Relaxed crystal structures

Ni2Ge3O8 (R-3m), relaxed in r2SCAN+U:
{"group": "R-3m", "cell": {"a": 5.767, "c": 14.623}, "sites": [["Ni", "3a", 0, 0, 0], ["Ni", "3b", 0, 0, 0.5], ["Ge", "9d", 0.5, 0, 0.5], ["O", "6c", 0, 0, 0.2347], ["O", "18h", 0.1544, 0.8456, 0.0972]]}
